Relaxed structures: amorphous SiO2/HfO2 with an oxide layer of 75% Nd and 25% W

Each slab has the added oxide between SiO2 below and HfO2 above. Learned potentials melted, quenched and relaxed it. DFT then relaxed only its middle, for up to 12 steps.

A slab (Hf24Nd6O111Si24W2), relaxed in r2SCAN:
167
Lattice="10.5 0 0 0 10.5 0 0 0 30" pbc="T T F"
O 1.498 8.148 5.246
O 9.318 9.075 5.348
O 4.139 8.991 5.376
O 6.758 9.815 5.615
O 3.448 6.298 5.666
Si 2.994 7.885 5.849
Si 0.307 8.926 6.037
O 0.81 10.486 6.14
Si 5.265 9.789 6.302
Si 8.231 9.89 6.274
O 5.073 0.924 6.476
O 8.931 0.849 6.665
O 4.364 3.748 6.707
O 0.397 2.699 6.918
Si 3.603 5.219 6.927
Si 0.012 1.104 7.029
Si 4.455 2.186 7.313
O 2.082 4.79 7.357
O 2.952 1.601 7.512
O 2.825 8.132 7.457
O 10.45 8.149 7.455
O 5.263 8.869 7.679
O 8.076 9.159 7.707
Si 1.056 3.74 8.027
O 4.382 6.175 8.034
O 8.307 6.559 8.126
Si 4.171 7.804 8.315
Si 9.045 8.014 8.285
O 0.596 0.721 8.527
O 5.297 2.321 8.712
Si 2.056 1.378 8.845
O 6.665 4.502 8.827
O 10.365 4.466 8.833
O 1.794 2.924 9.26
Si 7.511 5.789 9.402
O 2.791 0.223 9.715
Si 5.681 3.558 9.682
O 9.339 8.39 9.815
O 4.112 7.661 9.899
O 4.509 4.596 10.163
O 6.314 6.479 10.346
Si 10.224 4.821 10.441
O 8.755 5.544 10.438
Si 4.671 6.219 10.525
O 6.455 2.888 10.924
O 1.107 5.566 10.963
Si 9.775 9.033 11.215
O 0.753 9.678 11.179
Si 2.256 10.376 11.228
O 9.986 3.742 11.67
O 3.655 6.243 11.826
O 8.586 10.013 11.786
O 2.104 1.313 11.863
O 3.333 9.45 12.043
Si 2.199 5.628 12.219
O 9.835 7.784 12.223
Si 6.563 2.849 12.533
O 5.982 9.498 12.672
O 2.505 4.143 12.851
Si 7.379 10.271 12.864
O 7.103 1.376 12.972
O 5.154 3.335 13.112
O 7.686 3.891 13.054
Si 9.278 4.104 13.116
O 1.442 6.572 13.36
Si 10.366 7.001 13.495
O 9.522 5.635 13.625
W 4.269 9.557 13.726
Nd 1.298 1.763 13.819
Si 3.805 3.81 13.897
O 9.981 3.21 14.254
O 8.017 9.819 14.349
O 2.776 10.376 14.408
O 4.166 8.063 14.591
O 3.293 2.55 14.734
O 3.959 5.145 14.739
O 5.238 0.229 14.821
O 10.058 7.96 14.789
O 10.44 0.148 14.974
Si 9.421 9.423 15.11
O 6.828 7.244 15.652
O 1.307 1.955 16.236
Nd 3.546 0.867 16.445
Nd 10.435 3.897 16.449
Nd 6.901 0.48 16.488
Nd 3.467 6.147 16.59
O 8.69 5.485 16.713
O 9.039 9.615 16.711
O 5.589 5.112 16.95
W 7.076 6.189 16.971
Hf 0.262 0.588 17.143
O 5.51 2.238 17.116
O 5.257 9.597 17.15
O 1.776 9.792 17.202
O 1.931 4.578 17.268
O 9.011 2.327 17.521
O 6.945 7.383 18.398
Hf 5.41 3.581 18.543
O 0.861 2.007 18.731
O 3.619 7.681 18.679
O 0.4 7.441 18.779
O 7.193 4.846 18.856
O 3.817 5.004 18.889
O 7.083 10.201 18.895
Nd 8.905 8.694 18.987
Hf 5.241 9.069 19.017
O 3.569 10.251 19.046
O 10.474 4.558 19.086
Hf 1.893 8.845 19.127
O 0.145 10.146 19.059
O 3.794 2.482 19.217
Hf 2.03 3.678 19.178
Hf 8.697 3.475 19.281
O 6.738 2.495 19.654
Hf 0.219 6.186 20.41
Hf 0.303 1.025 20.54
Hf 7.077 6.082 20.546
Hf 3.748 6.302 20.459
O 5.487 7.471 20.509
Hf 7.304 0.799 20.568
Hf 3.49 1.005 20.588
O 9.054 2.011 20.559
O 8.868 7.11 20.563
O 1.984 7.387 20.693
O 1.957 4.882 20.843
O 1.915 10.102 20.93
O 5.384 10.409 20.896
O 1.899 2.219 20.952
O 8.721 4.675 21.01
O 5.403 4.879 20.984
O 8.872 10.034 21.002
O 0.154 0.746 22.634
O 3.639 0.738 22.628
O 7.159 0.74 22.634
O 0.156 5.995 22.629
O 3.656 5.991 22.632
O 7.138 5.994 22.634
O 0.15 3.472 22.831
O 3.649 3.462 22.815
O 7.144 3.467 22.821
O 0.154 8.718 22.821
O 3.653 8.714 22.823
O 7.156 8.718 22.831
Hf 1.902 4.585 23.112
Hf 5.394 4.587 23.116
Hf 8.897 4.583 23.114
Hf 1.903 9.835 23.114
Hf 5.402 9.829 23.113
Hf 8.906 9.836 23.12
Hf 0.151 1.999 24.218
Hf 3.646 1.998 24.21
Hf 7.147 2.001 24.212
Hf 3.652 7.247 24.216
Hf 7.151 7.247 24.218
Hf 0.154 7.251 24.212
O 1.898 0.707 24.59
O 5.397 0.707 24.576
O 8.904 0.709 24.591
O 1.904 3.149 24.64
O 5.394 3.147 24.64
O 8.893 3.148 24.64
O 1.904 5.958 24.584
O 5.397 5.955 24.594
O 8.899 5.957 24.58
O 1.902 8.399 24.642
O 5.401 8.397 24.643
O 8.907 8.397 24.643

A slab (Hf24Nd6O111Si24W2), relaxed in r2SCAN:
167
Lattice="10.5 0 0 0 10.5 0 0 0 30" pbc="T T F"
O 9.98 6.447 5.267
O 8.835 9.25 5.288
O 1.002 4.284 5.613
O 8.344 1.584 5.694
Si 9.176 7.733 5.905
O 3.7 4.014 6.03
O 8.813 4.104 6.008
O 4.013 0.08 6.069
O 2.123 1.965 6.134
Si 10.143 5.045 6.107
O 7.734 7.048 6.098
O 5.351 8.254 6.061
Si 8.335 0.041 6.217
O 6.27 3.27 6.279
Si 2.203 3.553 6.439
Si 7.845 2.907 6.53
O 1.362 9.98 6.492
O 5.545 5.747 6.649
O 6.756 10.362 6.556
Si 2.582 0.539 6.721
Si 5.262 9.753 6.685
Si 5.084 4.227 6.847
Si 6.294 7.138 6.779
O 10.095 8.07 7.202
O 9.394 0.018 7.472
Si 0.196 9.522 7.558
O 10.331 5.324 7.71
O 1.98 3.914 8.027
O 7.871 2.614 8.145
O 2.798 0.661 8.32
O 6.611 7.559 8.326
O 4.989 9.603 8.272
O 4.756 4.007 8.416
Si 0.583 4.335 8.756
O 10.26 2.956 8.929
O 0.914 9.46 9.006
Si 8.709 2.847 9.48
O 8.44 8.809 9.679
Si 2.183 10.453 9.658
Si 7.14 7.902 9.818
Nd 10.106 7.322 9.882
Si 4.977 9.634 9.894
Si 4.817 4.074 10.022
O 8.348 4.337 10.02
O 0.783 5.276 10.034
O 3.39 9.5 10.25
O 5.805 2.855 10.383
O 5.782 5.36 10.365
O 8.166 1.703 10.486
O 5.777 8.377 10.54
O 5.742 0.371 10.59
O 7.86 6.671 10.707
O 1.684 0.868 10.815
O 3.437 4.124 10.778
Si 7.274 5.139 10.95
Si 6.616 1.655 11.057
O 0.607 7.462 11.904
Nd 1.988 5.225 12.097
O 7.285 4.541 12.418
O 6.657 1.929 12.633
O 10.446 4.638 12.876
Nd 2.079 1.102 13.052
O 0.077 1.916 13.286
Si 6.613 3.397 13.418
O 1.434 9.398 13.579
O 2.028 3.481 13.745
O 5.079 3.79 13.677
W 0.559 7.874 13.696
Si 0.312 3.398 13.818
O 9.214 7.504 13.923
O 1.715 6.641 14.154
O 7.497 3.326 14.741
O 3.661 1.214 14.886
O 9.733 10.354 14.906
O 4.074 6.217 14.979
O 6.94 6.374 14.982
O 6.342 0.388 15.346
Si 8.446 6.927 15.262
O 10.39 3.487 15.401
Nd 3.712 3.8 15.376
Si 5.486 6.413 15.746
O 0.521 8.187 15.843
Si 4.908 1.013 15.871
O 9.376 5.84 15.956
O 8.312 8.256 16.22
O 5.38 7.895 16.399
O 5.231 2.461 16.534
Si 10.398 4.68 16.516
W 10.067 9.714 16.45
O 1.431 5.178 16.679
Nd 2.571 7.156 16.658
Hf 6.648 9.417 16.69
Nd 7.614 2.569 16.758
O 5.294 5.254 16.888
O 1.002 0.149 16.969
O 4.774 10.423 17.115
O 8.438 0.138 17.156
O 9.5 4.043 17.746
O 10.115 9.236 18.628
O 6.842 3.99 18.716
O 3.447 6.456 18.693
O 3.02 9.135 18.695
O 6.645 9.306 18.741
O 6.737 1.301 18.849
O 10.014 6.522 18.823
O 3.094 1.249 18.938
O 6.828 6.579 18.862
O 10.132 1.279 19.026
Hf 5.168 5.373 18.958
Hf 1.388 10.468 19.115
Hf 8.489 5.32 19.153
Hf 4.741 10.455 19.175
Hf 8.459 0.007 19.293
O 1.457 3.659 20.084
O 4.722 3.728 20.07
Hf 6.679 2.636 20.321
Hf 3.071 7.712 20.319
Hf 10.231 7.745 20.341
Hf 3.07 2.597 20.431
Hf 10.304 2.655 20.442
Hf 6.671 7.896 20.42
O 8.616 3.771 20.468
O 1.363 9.03 20.526
O 4.857 8.961 20.528
O 8.433 8.983 20.597
O 4.967 1.262 20.815
O 5.023 6.439 20.795
O 1.421 1.197 20.884
O 8.325 1.271 20.883
O 8.405 6.466 20.891
O 1.447 6.571 20.888
O 3.172 2.391 22.501
O 6.677 2.396 22.503
O 10.174 2.393 22.498
O 3.187 7.645 22.509
O 6.683 7.647 22.514
O 10.178 7.642 22.51
O 3.178 5.122 22.696
O 6.678 5.122 22.703
O 10.179 5.121 22.697
O 3.178 10.369 22.699
O 6.679 10.372 22.705
O 10.179 10.368 22.692
Hf 1.427 0.987 22.983
Hf 4.928 0.987 22.989
Hf 8.43 0.987 22.986
Hf 1.429 6.237 22.991
Hf 4.93 6.239 22.995
Hf 8.43 6.241 22.996
Hf 3.175 3.651 24.082
Hf 6.677 3.652 24.087
Hf 10.176 3.651 24.081
Hf 3.18 8.903 24.09
Hf 6.68 8.905 24.095
Hf 10.181 8.905 24.088
O 1.425 2.362 24.451
O 4.926 2.362 24.457
O 8.427 2.363 24.455
O 1.427 4.801 24.512
O 4.924 4.801 24.518
O 8.429 4.802 24.516
O 1.432 7.613 24.46
O 4.93 7.615 24.465
O 8.43 7.614 24.468
O 1.427 10.055 24.514
O 4.927 10.055 24.519
O 8.434 10.056 24.516

A slab (Hf24Nd6O111Si24W2), relaxed in r2SCAN:
167
Lattice="10.5 0 0 0 10.5 0 0 0 30" pbc="T T F"
O 6.786 10.088 5.397
O 1.712 0.873 5.526
O 9.535 0.22 5.603
O 4.285 0.281 5.59
O 4.627 8.132 5.657
O 3.583 2.873 5.949
O 4.343 5.45 5.904
O 7.779 2.079 5.957
O 2.183 6.984 5.972
Si 5.308 9.598 6.008
Si 8.001 0.454 6.135
Si 3.167 1.306 6.158
Si 0.483 0.132 6.337
O 9.868 6.897 6.282
Si 3.774 6.914 6.368
O 8.024 4.979 6.548
O 0.832 9.074 6.611
Si 4.42 4.039 6.732
Si 0.841 7.464 6.76
Si 7.532 3.424 6.88
O 5.934 3.531 6.939
Si 8.569 6.41 7.171
O 7.524 7.674 7.413
O 5.565 9.463 7.605
O 7.997 10.326 7.664
O 0.487 0.898 7.784
O 3.092 1.121 7.763
O 3.866 6.94 8.013
O 8.294 2.97 8.232
O 3.903 4.361 8.246
Si 7.041 9.083 8.166
O 1.005 6.893 8.284
Si 1.804 0.98 8.729
O 9.058 6.115 8.681
Si 3.947 5.738 9.119
Si 10.333 6.805 9.392
O 1.671 2.302 9.675
O 7.136 8.985 9.744
O 1.601 10.242 9.67
Si 8.42 2.618 9.84
O 10.259 8.334 9.94
O 2.699 5.757 10.099
O 5.195 5.3 10.151
O 8.346 1.157 10.297
O 9.808 3.368 10.482
O 7.335 3.721 10.591
Si 1.058 9.077 10.59
O 0.19 5.978 10.737
O 2.524 8.305 10.66
Si 0.758 2.741 10.95
Si 5.847 4.111 11.076
O 5.127 8.509 11.146
Si 6.574 9.32 11.218
Si 1.675 5.561 11.292
O 3.623 0.219 11.426
O 4.971 2.746 11.432
Si 3.682 9.049 11.499
O 6.166 0.349 11.641
O 1.488 4.026 11.7
Si 4.874 1.204 12.056
O 0.649 1.717 12.14
O 0.683 9.4 12.106
O 7.495 8.692 12.335
O 6.234 4.891 12.51
O 2.013 6.418 12.581
Nd 8.984 4.67 12.686
O 3.305 8.74 13.081
Nd 1.932 0.446 13.377
Nd 9.394 8.669 13.4
O 4.453 1.156 13.618
O 4.301 6.432 13.677
Si 2.885 7.229 13.674
O 9.78 6.481 13.758
Si 5.543 5.467 13.877
O 9.038 3.479 14.43
O 6.706 6.354 14.598
O 5.123 4.168 14.744
O 0.091 10.221 14.723
O 2.083 7.412 15.002
O 8.527 8.007 15.731
O 2.453 10.486 15.679
Nd 4.722 0.373 15.892
Nd 0.157 6.71 15.992
Si 0.89 10.34 16.133
O 3.685 2.402 16.286
W 7.263 6.88 16.32
W 4.431 4.008 16.506
O 3.113 5.079 16.531
Nd 9.102 3.236 16.572
O 8.463 5.546 16.57
O 6.344 1.781 16.797
O 6.076 8.303 16.778
O 0.439 1.262 16.867
O 5.905 5.336 16.92
O 0.566 9.028 17.045
O 0.361 4.685 17.104
O 4.799 3.621 18.414
O 4.934 10.431 18.395
O 7.437 6.952 18.477
O 10.182 6.984 18.551
Hf 6.281 1.585 18.731
O 7.391 3.495 18.693
O 2.277 10.376 18.679
O 7.453 10.357 18.703
Hf 1.116 1.623 18.76
O 2.135 3.432 18.777
O 2.134 6.928 18.776
O 4.932 6.936 18.827
Hf 0.946 5.218 18.923
Hf 6.043 8.688 18.861
Hf 6.06 5.237 18.995
O 10.01 2.794 19.07
Hf 0.875 8.708 19.064
O 10.363 0.148 19.414
Hf 8.806 6.892 20.098
O 4.763 1.739 20.212
Hf 3.519 3.429 20.231
Hf 3.594 10.477 20.175
Hf 8.643 3.515 20.257
O 9.917 5.148 20.282
Hf 3.521 6.942 20.252
Hf 8.668 10.236 20.286
O 4.681 8.785 20.403
O 4.686 5.101 20.492
O 9.893 8.534 20.501
O 7.677 1.639 20.625
O 7.404 5.252 20.64
O 7.37 8.563 20.599
O 2.183 1.651 20.678
O 2.182 5.164 20.707
O 2.182 8.688 20.702
O 8.591 3.408 22.349
O 8.589 6.907 22.349
O 8.589 10.406 22.349
O 3.339 3.412 22.352
O 3.34 6.911 22.351
O 3.339 10.409 22.351
O 0.811 3.408 22.548
O 6.062 3.407 22.546
O 0.812 6.91 22.546
O 6.06 6.907 22.544
O 0.811 10.41 22.547
O 6.06 10.408 22.545
Hf 1.924 1.659 22.835
Hf 7.174 1.658 22.831
Hf 1.924 5.161 22.835
Hf 7.175 5.158 22.831
Hf 1.925 8.66 22.834
Hf 7.174 8.658 22.832
Hf 4.589 3.408 23.936
Hf 9.837 3.407 23.935
Hf 4.588 6.907 23.935
Hf 9.837 6.907 23.935
Hf 4.588 10.407 23.936
Hf 9.838 10.407 23.936
O 3.29 1.661 24.309
O 8.54 1.66 24.307
O 3.29 5.164 24.311
O 8.54 5.159 24.308
O 3.291 8.661 24.31
O 8.54 8.658 24.307
O 0.482 1.657 24.359
O 5.733 1.657 24.358
O 0.481 5.158 24.357
O 5.733 5.157 24.357
O 0.482 8.658 24.359
O 5.733 8.657 24.355

A slab (Hf24Nd6O111Si24W2), relaxed in r2SCAN:
167
Lattice="10.5 0 0 0 10.5 0 0 0 30" pbc="T T F"
O 10.209 9.089 5.409
O 7.659 10.104 5.4
O 9.969 1.146 5.497
O 5.818 1.536 5.514
O 5.078 9.391 5.474
O 4.571 6.675 5.591
O 2.568 8.235 5.61
O 1.618 2.688 5.76
Si 9.177 10.267 5.93
Si 6.171 0 5.976
O 4.926 4.071 5.961
O 2.42 5.132 6.001
O 7.561 3.459 6.149
Si 4.148 8.184 6.064
Si 1.2 8.951 6.124
O 1.77 10.483 6.136
Si 0.911 1.338 6.266
Si 6.017 2.934 6.354
Si 4.015 5.354 6.379
Si 1.333 4.062 6.595
O 10.188 4.301 6.601
Si 8.727 3.839 7.238
O 0.701 8.116 7.428
O 6.209 0.022 7.606
O 9.097 10.41 7.57
O 4.386 8.223 7.687
O 0.667 1.459 7.866
O 5.759 2.565 7.924
O 4.184 5.686 7.988
O 1.819 3.884 8.116
O 8.077 5.046 8.1
O 8.884 2.545 8.212
Si 9.695 1.157 8.456
Si 5.887 1.155 8.715
Si 4.749 7.035 8.747
O 1.809 6.383 9.021
O 6.361 6.863 8.957
Si 0.97 7.788 8.963
Si 7.241 5.567 9.393
O 4.521 0.811 9.526
Si 1.709 4.817 9.456
O 1.933 8.903 9.622
O 10.089 7.523 9.704
O 7.056 1.181 9.819
O 9.864 0.704 9.984
O 6.31 4.502 10.181
O 4.099 7.449 10.184
O 0.228 4.884 10.264
O 2.838 4.286 10.445
O 8.311 5.942 10.54
Si 9.857 6.241 10.655
Si 2.958 8.439 10.796
Si 4.2 0.707 11.116
Si 7.065 1.208 11.444
O 3.622 9.736 11.489
Si 9.826 0.386 11.597
O 3.218 1.884 11.553
Si 3.211 3.504 11.847
Si 6.311 4.086 11.771
O 7.245 2.743 11.911
O 10.482 9.409 11.864
O 8.22 0.234 11.965
O 5.606 0.703 11.959
O 2.076 7.748 11.962
O 4.771 3.853 12.177
O 10.237 6.674 12.171
O 10.416 1.598 12.422
Si 0.57 8.072 12.565
O 7.035 5.141 12.751
O 2.141 3.886 12.936
Nd 10.431 3.744 13.073
O 5.507 6.758 14.058
O 0.592 8.185 14.136
Nd 4.79 8.823 14.538
W 6.737 5.569 14.642
O 8.358 6.218 14.934
O 6.516 3.795 14.972
O 9.927 3.733 15.122
O 2.86 9.912 15.247
O 6.835 9.729 15.251
O 3.146 7.05 15.671
Hf 1.653 8.278 15.817
O 3.434 2.388 16.529
O 6.212 5.928 16.475
O 5.165 8.515 16.781
O 5.206 0.658 16.925
Nd 9.879 2.494 16.878
Hf 3.151 0.379 17
W 6.689 9.963 17
O 7.788 0.897 17.139
Nd 6.067 3.012 17.105
O 0.268 7.743 17.093
Nd 8.886 6.229 17.258
Hf 4.368 6.624 17.253
O 1.285 1.17 17.363
Si 2.894 3.584 17.442
O 1.447 4.287 17.376
O 4.164 4.589 17.372
O 2.458 9.011 17.613
O 7.684 8.499 17.722
O 8.31 3.905 17.812
O 2.673 6.461 18.83
O 2.841 3.074 19.089
O 0.107 6.412 19.119
O 5.23 6.736 19.083
Hf 1.341 8.169 19.058
O 5.864 9.793 19.072
O 3.177 0.495 19.245
O 0.112 2.995 19.235
O 0.274 10.018 19.168
Hf 1.3 1.313 19.391
O 5.966 3.14 19.363
Hf 1.295 4.741 19.51
O 7.959 6.243 19.504
Hf 6.763 7.992 19.537
O 8.299 1.117 20.133
Nd 8.28 3.319 20.162
O 2.983 8.474 20.408
Hf 4.43 10.055 20.526
Hf 4.449 3.292 20.608
Hf 3.939 6.611 20.65
O 8.253 8.523 20.748
Hf 9.448 10.212 20.717
O 2.831 4.863 20.841
Hf 9.45 6.74 20.766
O 10.418 4.925 21.115
O 0.29 8.242 21.062
O 0.446 1.113 21.201
O 5.044 1.38 21.182
O 5.388 4.961 21.203
O 5.445 8.259 21.162
O 4.181 3.108 22.803
O 9.43 3.106 22.799
O 4.184 6.606 22.802
O 9.435 6.609 22.801
O 4.183 10.109 22.803
O 9.433 10.11 22.802
O 1.458 3.108 23.001
O 6.709 3.107 22.998
O 1.462 6.606 23
O 6.711 6.607 22.996
O 1.461 10.108 22.999
O 6.71 10.107 23.006
Hf 0.348 1.356 23.284
Hf 5.598 1.357 23.288
Hf 0.348 4.857 23.286
Hf 5.597 4.857 23.285
Hf 0.35 8.357 23.285
Hf 5.599 8.357 23.287
Hf 2.933 3.107 24.39
Hf 8.185 3.106 24.386
Hf 2.936 6.605 24.389
Hf 8.184 6.606 24.387
Hf 2.935 10.107 24.388
Hf 8.188 10.106 24.39
O 1.79 1.357 24.812
O 4.231 1.359 24.761
O 7.041 1.359 24.814
O 9.483 1.358 24.759
O 1.789 4.857 24.814
O 4.231 4.856 24.759
O 7.039 4.857 24.809
O 9.48 4.856 24.756
O 1.791 8.358 24.811
O 4.232 8.355 24.759
O 7.041 8.354 24.813
O 9.482 8.358 24.758

A slab (Hf24Nd6O111Si24W2), relaxed in r2SCAN:
167
Lattice="10.5 0 0 0 10.5 0 0 0 30" pbc="T T F"
O 7.376 3.233 5.066
O 6.539 0.26 5.474
Si 7.037 1.801 5.851
O 9.09 5.178 5.966
O 6.461 5.6 6.02
Si 7.638 4.477 6.107
O 8.537 1.467 6.379
O 10.352 9.984 6.435
O 4.227 7.091 6.48
O 6.605 8.215 6.538
O 5.668 2.308 6.591
O 0.634 2.072 6.659
O 10.481 7.232 6.694
Si 6.073 9.755 6.69
Si 5.798 6.813 6.849
O 4.453 9.65 6.827
Si 9.944 0.983 6.965
O 2.06 8.692 6.961
O 3.15 3.108 7.056
O 0.946 4.693 7.068
Si 10.15 5.696 7.091
Si 0.469 8.68 7.211
Si 3.575 8.362 7.297
Si 1.544 3.213 7.397
O 7.687 3.846 7.605
Si 4.573 2.698 7.717
O 6.627 10.364 8.106
O 5.784 6.479 8.456
O 9.738 0.863 8.566
O 5.279 3.87 8.631
O 9.519 5.755 8.585
O 4.537 1.378 8.673
O 0.088 8.867 8.793
O 3.736 7.984 8.886
O 1.504 2.949 8.985
Si 6.876 3.673 8.989
O 3.043 5.3 9.08
Si 5.978 0.838 9.238
Si 4.266 6.447 9.265
O 6.986 2.115 9.451
Si 10.323 10.266 9.612
Si 2.376 4.044 9.983
Si 8.73 5.81 9.976
O 7.614 4.571 10.126
O 7.898 7.164 10.142
O 1.207 0.205 10.397
O 5.567 0.285 10.66
O 3.592 3.291 10.77
O 4.525 6.265 10.818
O 9.247 10.031 10.787
O 5.924 8.4 10.967
O 1.374 4.559 11.121
O 3.333 9.342 11.228
O 9.632 5.771 11.285
Si 7.216 7.643 11.529
Si 4.948 9.572 11.524
Si 1.893 9.934 11.659
Si 0.283 5.072 12.232
O 0.689 8.876 12.176
Si 4.277 3.199 12.258
Si 9.567 9.426 12.28
O 5.689 2.454 12.409
Si 4.853 6.243 12.389
O 6.531 6.454 12.468
O 8.369 8.318 12.457
O 4.705 4.69 12.809
O 9.926 3.875 12.918
Nd 7.323 4.016 13.048
O 2.161 0.23 13.053
O 5.243 9.719 13.051
O 3.136 2.604 13.23
O 0.924 6.113 13.255
O 3.972 7.198 13.273
O 9.485 10.474 13.455
Si 2.878 1.278 14.128
O 7.936 2.253 14.082
Nd 6.408 0.615 14.281
Nd 10.162 2.022 14.28
Nd 2.096 7.678 14.294
O 4.152 0.741 14.945
O 6.279 4.372 15.181
O 1.748 1.535 15.253
O 2.533 5.93 15.878
O 7.265 9.873 16.092
O 3.928 3.188 16.22
O 9.549 2.189 16.507
O 0.088 4.548 16.468
O 6.604 1.967 16.566
W 5.606 3.517 16.582
O 0.204 7.285 16.562
O 2.394 9.047 16.618
O 5.029 7.575 16.898
W 1.216 5.84 17.03
Nd 3.119 0.965 17.121
O 9.934 10.158 17.248
Hf 8.282 0.851 17.3
Hf 6.668 8.582 17.466
O 5.707 4.652 17.952
Hf 3.618 8.186 18.047
Hf 0.608 8.86 17.972
Hf 10.299 3.165 18.093
O 7.765 7.085 18.128
O 1.325 1.847 18.363
O 1.914 7.042 18.43
O 4.69 1.956 18.531
O 1.425 4.59 18.518
O 5.044 9.62 18.538
O 7.666 9.981 18.677
O 8.69 2.03 18.989
O 8.977 4.673 18.984
O 2.006 9.936 19.016
O 9.812 8.351 19.6
Hf 8.662 6.624 19.817
O 4.49 7.526 19.857
Nd 5.233 5.318 20.063
Hf 1.593 1.103 20.211
Hf 4.865 1.906 20.402
O 0.15 2.938 20.4
Hf 8.585 9.82 20.437
O 6.49 3.093 20.489
Hf 8.447 3.52 20.53
O 2.951 2.733 20.559
Hf 1.565 4.478 20.556
O 7.228 8.204 20.595
Hf 5.382 9.143 20.565
O 3.706 0.233 20.927
O 10.338 0.302 20.943
O 7.341 5.506 20.924
O 6.698 0.307 20.979
O 3.224 5.464 21.024
O 10.384 5.645 20.961
O 1.645 4.216 22.626
O 5.139 4.217 22.625
O 8.642 4.221 22.62
O 1.64 9.467 22.623
O 5.148 9.468 22.621
O 8.638 9.469 22.623
O 1.641 1.492 22.823
O 5.144 1.492 22.816
O 8.642 1.497 22.807
O 1.645 6.742 22.818
O 5.142 6.744 22.814
O 8.642 6.745 22.816
Hf 3.392 0.38 23.106
Hf 6.894 0.377 23.105
Hf 10.389 0.379 23.107
Hf 3.393 5.627 23.11
Hf 6.891 5.629 23.106
Hf 10.392 5.63 23.106
Hf 1.642 2.965 24.21
Hf 5.144 2.962 24.208
Hf 8.642 2.963 24.202
Hf 1.642 8.213 24.206
Hf 5.144 8.213 24.206
Hf 8.641 8.214 24.207
O 3.394 1.814 24.634
O 6.896 1.812 24.631
O 10.387 1.815 24.633
O 3.392 4.255 24.584
O 6.89 4.254 24.576
O 10.39 4.257 24.577
O 3.394 7.066 24.634
O 6.891 7.063 24.633
O 10.392 7.065 24.632
O 3.392 9.506 24.575
O 6.891 9.506 24.581
O 10.387 9.507 24.578
